Relaxed structures: Fm-3m MgO(100) on Ia-3 Gd2O3(110)

9 cells of MgO(100) on 1 of Gd2O3(110), with [011] along [1-1-1]; the film is strained by +4.5% and −1.4% in the plane and −0.7% along its normal. The learned potential PET-MAD placed the film on the substrate, for up to three pairs of terminations. DFT then relaxed up to 6 Å on each side of the interface, with the rest of the substrate held and the rest of the film rigid, and the same atoms of each slab alone.

The interface (40 Gd, 81 Mg and 141 O atoms), relaxed in r2SCAN+rVV10:
262
Lattice="9.281 0 0 -3.0936 8.7502 0 0 0 50.4" pbc="T T F"
O 5.227 0.868 7.249
Gd 1.771 5.185 7.32
O 5.501 8.121 7.288
O 3.972 5.198 7.367
Gd 4.447 2.975 7.515
O -0.416 5.6 7.479
Gd -1.784 7.336 7.519
O 2.098 3.131 7.592
Gd 7.387 1.198 7.671
O 6.569 3.303 7.654
O -0.764 8.646 8.847
Gd 4.451 6.703 8.867
O 2.084 6.516 8.989
O -0.491 2.303 9.14
Gd -1.507 4.33 9.104
Gd 1.518 8.736 9.169
O 6.686 6.398 9.276
Gd 1.705 2.024 9.449
O 6.862 0.111 9.514
O 4.056 2.179 9.515
O 6.68 3.291 10.912
O 4.108 5.671 10.889
Gd -1.333 7.495 10.871
O -0.475 5.331 11.001
Gd 7.919 1.392 11.077
O 2.074 3.516 11.148
Gd 1.743 5.739 11.086
O 0.865 0.794 11.249
O 0.834 7.917 11.234
Gd 4.456 3.443 11.308
O 3.95 8.743 12.598
Gd 7.54 4.512 12.679
O -2.355 6.801 12.692
O 3.833 1.873 12.822
Gd 1.547 2.188 12.917
Gd 4.641 6.563 12.917
O -0.739 2.502 13.011
O 2.355 6.324 13.142
O 5.331 4.383 13.236
Gd 1.741 8.613 13.154
Gd 7.928 0.957 14.574
O 2.238 3.554 14.645
O 1.01 0.875 14.74
O -0.856 5.189 14.658
Gd 4.447 3.007 14.811
Gd -1.741 7.382 14.811
O 0.489 7.807 14.883
O 5.699 1.107 14.977
Gd 1.353 5.606 15.049
O 5.177 7.485 14.965
O 5.448 4.3 16.386
O 8.271 2.14 16.481
Gd 1.353 2.325 16.468
O 2.605 6.7 16.611
Gd 4.641 0 16.706
Gd -1.547 4.375 16.706
O 3.582 2.05 16.8
Gd 4.835 6.426 16.943
O -2.083 6.61 16.931
O 0.739 4.45 17.025
O 1.01 1.265 18.447
Gd 4.835 3.144 18.363
O 0.489 7.643 18.434
O 5.699 0.943 18.529
Gd 7.928 1.368 18.6
Gd 1.741 5.743 18.6
O 5.177 7.875 18.672
O 7.043 3.562 18.753
O 3.95 5.196 18.766
Gd -1.741 7.794 18.838
O 0.826 4.371 20.129
Gd 4.434 0.148 20.268
O 3.839 2.419 20.26
Gd 1.547 2.197 20.442
O 6.927 6.24 20.41
Gd 4.645 6.574 20.486
O 2.368 6.899 20.558
O 8.535 1.931 20.745
Gd -1.344 4.213 20.701
O -0.888 8.744 20.846
Gd 1.793 5.356 22.135
O 5.316 0.847 22.264
O 4.125 5.258 22.254
O 5.336 7.932 22.305
Gd 4.429 3.046 22.416
O 2.069 3.118 22.43
Gd -1.75 7.323 22.449
O 6.715 3.403 22.51
O -0.46 5.468 22.53
Gd 7.544 1.239 22.758
O 2.169 6.577 23.907
O -0.692 8.575 23.927
Gd 4.429 6.774 24.018
Gd -1.442 4.368 24.124
Gd 1.735 1.849 24.216
Gd 1.565 8.716 24.218
O -0.418 2.377 24.302
O 6.508 6.079 24.39
O 3.852 2.351 24.456
O 6.822 0.088 24.571
O 1.652 1.335 26.549
Mg 3.445 2.785 26.498
O -1.427 4.257 26.511
Mg 6.315 5.758 26.524
Mg 0.033 2.752 26.623
O 1.623 4.229 26.565
O 4.816 4.255 26.642
O 4.721 7.103 26.574
Mg 3.354 8.658 26.639
O 4.808 1.21 26.685
Mg 6.305 2.715 26.736
Mg 3.095 5.68 26.692
Mg 0.147 5.763 26.732
O 1.606 7.209 26.668
Mg -2.991 8.608 26.71
O 7.881 1.337 26.834
O -1.424 7.173 26.77
Mg 0.026 8.584 26.802
Mg 1.667 1.356 28.739
O 0.128 2.799 28.739
O 3.229 2.773 28.694
Mg -1.438 4.25 28.745
Mg 1.67 4.205 28.708
Mg 4.769 4.248 28.716
O 3.191 5.688 28.727
O 6.303 5.691 28.738
Mg 4.755 7.131 28.738
Mg 4.768 1.3 28.751
Mg 7.865 1.316 28.802
O 6.309 2.791 28.761
O 0.12 5.683 28.754
Mg -1.458 7.142 28.784
Mg 1.675 7.178 28.757
O -2.97 8.609 28.763
O 0.098 8.631 28.794
O 3.232 8.587 28.772
O 1.664 1.329 30.826
O 4.763 1.321 30.829
O 7.858 1.323 30.842
Mg 0.125 2.788 30.83
Mg 3.219 2.781 30.815
Mg 6.301 2.782 30.832
O -1.429 4.237 30.827
O 1.673 4.232 30.82
O 4.753 4.237 30.82
Mg 0.126 5.69 30.827
Mg 3.206 5.687 30.823
Mg 6.298 5.69 30.829
O -1.431 7.149 30.84
O 4.759 7.144 30.827
O 1.663 7.151 30.83
Mg -2.973 8.61 30.835
Mg 0.112 8.616 30.839
Mg 3.217 8.604 30.834
Mg 1.665 1.319 32.909
Mg 4.759 1.319 32.909
Mg 7.852 1.319 32.909
O 0.118 2.777 32.909
O 3.212 2.777 32.909
O 6.305 2.777 32.909
Mg -1.429 4.235 32.909
Mg 1.665 4.235 32.909
Mg 4.759 4.235 32.909
O 0.118 5.694 32.909
O 3.212 5.694 32.909
O 6.305 5.694 32.909
Mg -1.429 7.152 32.909
Mg 1.665 7.152 32.909
Mg 4.759 7.152 32.909
O -2.976 8.611 32.909
O 0.118 8.611 32.909
O 3.212 8.611 32.909
O 1.665 1.319 34.986
O 4.759 1.319 34.986
O 7.852 1.319 34.986
Mg 0.118 2.777 34.986
Mg 3.212 2.777 34.986
Mg 6.305 2.777 34.986
O -1.429 4.235 34.986
O 1.665 4.235 34.986
O 4.759 4.235 34.986
Mg 0.118 5.694 34.986
Mg 3.212 5.694 34.986
Mg 6.305 5.694 34.986
O -1.429 7.152 34.986
O 1.665 7.152 34.986
O 4.759 7.152 34.986
Mg -2.976 8.611 34.986
Mg 0.118 8.611 34.986
Mg 3.212 8.611 34.986
Mg 1.665 1.319 37.063
Mg 4.759 1.319 37.063
Mg 7.852 1.319 37.063
O 0.118 2.777 37.063
O 3.212 2.777 37.063
O 6.305 2.777 37.063
Mg -1.429 4.235 37.063
Mg 1.665 4.235 37.063
Mg 4.759 4.235 37.063
O 0.118 5.694 37.063
O 3.212 5.694 37.063
O 6.305 5.694 37.063
Mg -1.429 7.152 37.063
Mg 1.665 7.152 37.063
Mg 4.759 7.152 37.063
O -2.976 8.611 37.063
O 0.118 8.611 37.063
O 3.212 8.611 37.063
O 1.665 1.316 39.127
O 4.759 1.316 39.127
O 7.852 1.316 39.127
Mg 0.118 2.774 39.142
Mg 3.212 2.774 39.142
Mg 6.306 2.774 39.142
O -1.429 4.233 39.127
O 1.665 4.233 39.127
O 4.759 4.233 39.127
Mg 0.118 5.691 39.142
Mg 3.212 5.691 39.142
Mg 6.306 5.691 39.142
O -1.429 7.15 39.127
O 1.665 7.15 39.127
O 4.759 7.15 39.127
Mg -2.975 8.608 39.142
Mg 0.118 8.608 39.142
Mg 3.212 8.608 39.142
Mg 1.665 1.316 41.22
Mg 4.759 1.316 41.22
Mg 7.853 1.316 41.22
O 0.119 2.774 41.202
O 3.212 2.774 41.202
O 6.306 2.774 41.202
Mg -1.428 4.233 41.22
Mg 1.665 4.233 41.22
Mg 4.759 4.233 41.22
O 0.119 5.69 41.202
O 3.212 5.69 41.202
O 6.306 5.69 41.202
Mg -1.428 7.15 41.22
Mg 1.665 7.15 41.22
Mg 4.759 7.15 41.22
O -2.975 8.607 41.202
O 0.119 8.607 41.202
O 3.212 8.607 41.202
O 1.665 1.316 43.309
O 4.759 1.316 43.309
O 7.853 1.316 43.309
Mg 0.118 2.774 43.288
Mg 3.212 2.774 43.288
Mg 6.305 2.774 43.288
O -1.429 4.232 43.309
O 1.665 4.232 43.309
O 4.759 4.232 43.309
Mg 0.118 5.691 43.288
Mg 3.212 5.691 43.288
Mg 6.305 5.691 43.288
O -1.429 7.149 43.309
O 1.665 7.149 43.309
O 4.759 7.149 43.309
Mg -2.976 8.607 43.288
Mg 0.118 8.607 43.288
Mg 3.212 8.607 43.288

The strained slab of Fm-3m MgO(100) alone (81 Mg and 81 O atoms), relaxed in r2SCAN+rVV10:
162
Lattice="9.281 0 0 -3.0936 8.7502 0 0 0 30.24" pbc="T T F"
O 1.652 1.325 6.777
O 4.745 1.325 6.777
O 7.839 1.325 6.777
Mg 0.105 2.783 6.82
Mg 3.198 2.783 6.82
Mg 6.292 2.783 6.82
O -1.442 4.242 6.777
O 1.652 4.242 6.777
O 4.745 4.242 6.777
Mg 0.105 5.7 6.82
Mg 3.198 5.7 6.82
Mg 6.292 5.7 6.82
O -1.442 7.158 6.777
O 1.652 7.158 6.777
O 4.745 7.158 6.777
Mg -2.989 8.617 6.82
Mg 0.105 8.617 6.82
Mg 3.198 8.617 6.82
Mg 1.652 1.325 8.878
Mg 4.745 1.325 8.878
Mg 7.839 1.325 8.878
O 0.105 2.783 8.885
O 3.198 2.783 8.885
O 6.292 2.783 8.885
Mg -1.442 4.242 8.878
Mg 1.652 4.242 8.878
Mg 4.745 4.242 8.878
O 0.105 5.7 8.885
O 3.198 5.7 8.885
O 6.292 5.7 8.885
Mg -1.442 7.158 8.878
Mg 1.652 7.158 8.878
Mg 4.745 7.158 8.878
O -2.989 8.617 8.885
O 0.105 8.617 8.885
O 3.198 8.617 8.885
O 1.652 1.325 10.962
O 4.745 1.325 10.962
O 7.839 1.325 10.962
Mg 0.105 2.783 10.963
Mg 3.199 2.783 10.963
Mg 6.292 2.783 10.963
O -1.442 4.242 10.962
O 1.652 4.242 10.962
O 4.745 4.242 10.962
Mg 0.105 5.7 10.963
Mg 3.199 5.7 10.963
Mg 6.292 5.7 10.963
O -1.442 7.158 10.962
O 1.652 7.158 10.962
O 4.745 7.158 10.962
Mg -2.989 8.617 10.963
Mg 0.105 8.617 10.963
Mg 3.199 8.617 10.963
Mg 1.652 1.325 13.043
Mg 4.745 1.325 13.043
Mg 7.839 1.325 13.043
O 0.105 2.783 13.043
O 3.199 2.783 13.043
O 6.292 2.783 13.043
Mg -1.442 4.242 13.043
Mg 1.652 4.242 13.043
Mg 4.746 4.242 13.043
O 0.105 5.7 13.043
O 3.199 5.7 13.043
O 6.292 5.7 13.043
Mg -1.442 7.158 13.043
Mg 1.652 7.158 13.043
Mg 4.746 7.158 13.043
O -2.989 8.617 13.043
O 0.105 8.617 13.043
O 3.199 8.617 13.043
O 1.652 1.325 15.12
O 4.745 1.325 15.12
O 7.839 1.325 15.12
Mg 0.105 2.783 15.12
Mg 3.199 2.783 15.12
Mg 6.292 2.783 15.12
O -1.442 4.242 15.12
O 1.652 4.242 15.12
O 4.746 4.242 15.12
Mg 0.105 5.7 15.12
Mg 3.199 5.7 15.12
Mg 6.292 5.7 15.12
O -1.442 7.158 15.12
O 1.652 7.158 15.12
O 4.746 7.158 15.12
Mg -2.989 8.617 15.12
Mg 0.105 8.617 15.12
Mg 3.199 8.617 15.12
Mg 1.652 1.325 17.197
Mg 4.745 1.325 17.197
Mg 7.839 1.325 17.197
O 0.105 2.783 17.197
O 3.199 2.783 17.197
O 6.292 2.783 17.197
Mg -1.442 4.242 17.197
Mg 1.652 4.242 17.197
Mg 4.746 4.242 17.197
O 0.105 5.7 17.197
O 3.199 5.7 17.197
O 6.292 5.7 17.197
Mg -1.442 7.158 17.197
Mg 1.652 7.158 17.197
Mg 4.746 7.158 17.197
O -2.989 8.617 17.197
O 0.105 8.617 17.197
O 3.199 8.617 17.197
O 1.652 1.323 19.261
O 4.746 1.323 19.261
O 7.839 1.323 19.261
Mg 0.105 2.78 19.277
Mg 3.199 2.78 19.277
Mg 6.293 2.78 19.277
O -1.442 4.239 19.261
O 1.652 4.239 19.261
O 4.746 4.239 19.261
Mg 0.105 5.697 19.277
Mg 3.199 5.697 19.277
Mg 6.293 5.697 19.277
O -1.442 7.156 19.261
O 1.652 7.156 19.261
O 4.746 7.156 19.261
Mg -2.988 8.614 19.277
Mg 0.105 8.614 19.277
Mg 3.199 8.614 19.277
O 0.106 2.78 21.336
O 3.199 2.78 21.336
O 6.293 2.78 21.336
O 0.106 5.697 21.336
O 3.199 5.697 21.336
O 6.293 5.697 21.336
O -2.988 8.613 21.336
O 0.106 8.613 21.336
O 3.199 8.613 21.336
Mg 1.653 1.323 21.354
Mg 4.746 1.323 21.354
Mg 7.84 1.323 21.354
Mg -1.441 4.239 21.354
Mg 1.653 4.239 21.354
Mg 4.746 4.239 21.354
Mg -1.441 7.156 21.354
Mg 1.652 7.156 21.354
Mg 4.746 7.156 21.354
O 1.652 1.322 23.443
O 4.746 1.322 23.443
O 7.84 1.322 23.443
Mg 0.105 2.78 23.422
Mg 3.199 2.78 23.422
Mg 6.292 2.78 23.422
O -1.442 4.239 23.443
O 1.652 4.239 23.443
O 4.746 4.239 23.443
Mg 0.105 5.697 23.422
Mg 3.199 5.697 23.422
Mg 6.292 5.697 23.422
O -1.442 7.155 23.443
O 1.652 7.155 23.443
O 4.746 7.155 23.443
Mg -2.989 8.614 23.422
Mg 0.105 8.614 23.422
Mg 3.199 8.614 23.422

The interface (40 Gd, 81 Mg and 141 O atoms), relaxed in r2SCAN+rVV10:
262
Lattice="9.281 0 0 -3.0936 8.7502 0 0 0 50.4" pbc="T T F"
O 0.876 4.303 7.218
O 3.855 2.333 7.284
Gd 4.344 0.209 7.418
O 6.716 5.975 7.449
O 2.48 7.079 7.498
Gd 1.564 2.264 7.592
Gd 4.66 6.597 7.607
O 2.286 0.023 7.819
O -0.645 2.017 7.79
Gd -1.237 4.229 7.754
Gd 1.751 5.41 8.912
O 5.312 7.934 9.125
O 5.322 0.85 9.2
O 4.087 5.288 9.189
Gd -1.749 7.345 9.202
Gd 4.469 3.035 9.293
O 6.683 3.417 9.423
O -0.466 5.474 9.437
Gd 7.563 1.28 9.524
O 2.132 3.162 9.492
O -0.739 8.64 10.836
O 2.097 6.539 10.916
Gd 4.433 6.73 10.962
O -0.471 2.337 11.094
Gd 4.632 0 11.187
Gd -1.538 4.38 11.175
O 6.663 6.421 11.236
Gd 1.75 2.035 11.401
O 4.095 2.215 11.41
O 6.93 0.077 11.493
O 6.676 3.268 12.847
Gd -1.353 7.519 12.775
O -0.489 5.319 12.941
O 4.104 5.64 12.86
Gd 7.928 1.368 13.013
Gd 1.741 5.743 13.013
O 2.084 3.5 13.085
O 0.856 0.821 13.179
O 0.856 7.937 13.166
Gd 4.447 3.418 13.25
O 3.95 8.743 14.588
Gd 7.54 4.512 14.67
O -2.355 6.801 14.682
O 3.833 1.873 14.813
Gd 1.547 2.188 14.907
Gd 4.641 6.563 14.907
O -0.739 2.502 15.002
O 2.355 6.324 15.132
Gd 1.741 8.613 15.145
O 5.331 4.383 15.227
Gd 7.928 0.957 16.564
O 2.238 3.554 16.636
O -0.856 5.189 16.649
O 1.01 0.875 16.73
Gd 4.447 3.007 16.802
Gd -1.741 7.382 16.802
O 0.489 7.807 16.873
O 5.699 1.107 16.968
Gd 1.353 5.606 17.039
O 5.177 7.485 16.955
O 5.448 4.3 18.377
O 8.271 2.14 18.471
Gd 1.353 2.325 18.459
O 2.605 6.7 18.602
Gd 4.641 0 18.696
Gd -1.547 4.375 18.696
O 3.582 2.05 18.791
Gd 4.835 6.426 18.934
O -2.083 6.61 18.921
O 0.739 4.45 19.016
O 0.995 1.224 20.384
Gd 4.852 3.147 20.361
O 0.468 7.641 20.415
O 5.689 0.937 20.532
Gd 7.918 1.342 20.549
Gd 1.76 5.759 20.576
O 5.173 7.843 20.69
O 7.067 3.58 20.773
O 3.959 5.186 20.76
Gd -1.776 7.784 20.796
O 0.853 4.401 22.131
Gd 4.39 0.117 22.232
O 3.794 2.409 22.227
Gd 1.497 2.22 22.44
O 6.93 6.235 22.431
O 2.419 6.927 22.548
O 8.535 1.878 22.634
Gd 4.639 6.459 22.589
O 2.194 0.052 22.781
Gd -1.346 4.207 22.814
Gd 1.77 5.301 24.056
O 4.033 5.054 24.214
Gd -1.749 7.428 24.21
O 5.133 0.778 24.259
Gd 7.288 1.009 24.294
Gd 4.352 2.908 24.337
O 6.687 3.167 24.283
O 5.356 7.87 24.348
O 1.829 3.125 24.447
O -0.34 5.809 24.495
Mg 1.131 3.201 26.403
O 1.948 5.336 26.535
O 6.795 0.494 26.624
O 0.197 1.359 26.577
Mg 0.004 6.162 26.586
O -1.851 7.267 26.581
Mg 5.526 8.141 26.616
Mg 4.876 1.251 26.736
O 3.1 2.3 26.651
O 5.605 3.362 26.75
Mg 6.537 5.23 26.728
Mg 2.801 7.248 26.75
O 0.892 8.147 26.725
Mg 2.159 0.457 26.784
Mg 7.547 2.549 26.788
O -0.851 4.299 26.782
Mg 3.832 4.479 26.759
O 4.686 6.295 26.825
Mg 0.209 1.411 28.733
O 1.101 3.32 28.725
O 2.1 0.424 28.776
Mg 6.773 0.438 28.794
O 4.873 1.365 28.792
Mg 2.978 2.386 28.754
O 7.593 2.37 28.796
Mg 5.676 3.347 28.8
Mg -0.789 4.316 28.781
O 3.788 4.336 28.797
Mg 1.901 5.267 28.753
O 6.57 5.3 28.794
O 0.039 6.248 28.763
Mg 4.69 6.29 28.82
Mg -1.851 7.225 28.766
O 2.789 7.244 28.785
Mg 0.898 8.163 28.789
O 5.555 8.228 28.769
O 0.217 1.405 30.849
Mg 1.08 3.333 30.844
Mg 2.103 0.432 30.853
O 6.751 0.426 30.864
Mg 4.854 1.39 30.858
O 2.968 2.368 30.85
Mg 7.608 2.375 30.861
O 5.707 3.347 30.859
O -0.811 4.311 30.856
Mg 3.811 4.322 30.862
O 1.925 5.287 30.851
Mg 6.577 5.289 30.858
Mg 0.041 6.256 30.858
O 4.681 6.269 30.867
O -1.846 7.235 30.853
Mg 2.789 7.233 30.862
O 0.897 8.198 30.861
Mg 5.552 8.218 30.858
O 2.105 0.429 32.936
Mg 6.746 0.429 32.936
Mg 0.215 1.401 32.936
O 4.855 1.401 32.936
Mg 2.964 2.373 32.936
O 7.605 2.373 32.936
O 1.074 3.345 32.936
Mg 5.714 3.345 32.936
Mg -0.817 4.317 32.936
O 3.824 4.317 32.936
Mg 1.933 5.29 32.936
O 6.574 5.29 32.936
O 0.043 6.262 32.936
Mg 4.683 6.262 32.936
Mg -1.848 7.234 32.936
O 2.793 7.234 32.936
Mg 0.902 8.207 32.936
O 5.543 8.207 32.936
Mg 2.105 0.429 35.014
O 6.746 0.429 35.014
O 0.215 1.401 35.014
Mg 4.855 1.401 35.014
O 2.964 2.373 35.014
Mg 7.605 2.373 35.014
Mg 1.074 3.345 35.014
O 5.714 3.345 35.014
O -0.817 4.317 35.014
Mg 3.824 4.317 35.014
O 1.933 5.29 35.014
Mg 6.574 5.29 35.014
Mg 0.043 6.262 35.014
O 4.683 6.262 35.014
O -1.848 7.234 35.014
Mg 2.793 7.234 35.014
O 0.902 8.207 35.014
Mg 5.543 8.207 35.014
O 2.105 0.429 37.091
Mg 6.746 0.429 37.091
Mg 0.215 1.401 37.091
O 4.855 1.401 37.091
Mg 2.964 2.373 37.091
O 7.605 2.373 37.091
O 1.074 3.345 37.091
Mg 5.714 3.345 37.091
Mg -0.817 4.317 37.091
O 3.824 4.317 37.091
Mg 1.933 5.29 37.091
O 6.574 5.29 37.091
O 0.043 6.262 37.091
Mg 4.683 6.262 37.091
Mg -1.848 7.234 37.091
O 2.793 7.234 37.091
Mg 0.902 8.207 37.091
O 5.543 8.207 37.091
Mg 2.102 0.428 39.17
O 6.743 0.428 39.155
O 0.212 1.4 39.155
Mg 4.852 1.4 39.17
O 2.962 2.373 39.155
Mg 7.602 2.373 39.17
Mg 1.071 3.345 39.17
O 5.712 3.345 39.155
O -0.819 4.317 39.155
Mg 3.821 4.317 39.17
O 1.931 5.289 39.155
Mg 6.571 5.289 39.17
Mg 0.04 6.261 39.17
O 4.681 6.261 39.155
O -1.85 7.234 39.155
Mg 2.79 7.234 39.17
O 0.9 8.206 39.155
Mg 5.54 8.206 39.17
O 2.102 0.428 41.23
Mg 6.743 0.428 41.247
Mg 0.212 1.401 41.247
O 4.852 1.4 41.23
Mg 2.962 2.373 41.247
O 7.602 2.372 41.23
O 1.071 3.345 41.23
Mg 5.712 3.345 41.247
Mg -0.819 4.317 41.247
O 3.82 4.317 41.23
Mg 1.931 5.29 41.247
O 6.57 5.289 41.23
O 0.039 6.261 41.23
Mg 4.681 6.262 41.247
Mg -1.85 7.234 41.247
O 2.789 7.234 41.23
Mg 0.9 8.206 41.247
O 5.539 8.206 41.23
Mg 2.102 0.428 43.316
O 6.743 0.428 43.337
O 0.212 1.4 43.337
Mg 4.852 1.4 43.316
O 2.962 2.372 43.337
Mg 7.602 2.372 43.316
Mg 1.071 3.344 43.316
O 5.711 3.345 43.337
O -0.82 4.317 43.337
Mg 3.821 4.317 43.316
O 1.93 5.289 43.337
Mg 6.571 5.289 43.316
Mg 0.04 6.261 43.316
O 4.68 6.261 43.337
O -1.851 7.234 43.337
Mg 2.79 7.233 43.316
O 0.899 8.206 43.337
Mg 5.54 8.206 43.316
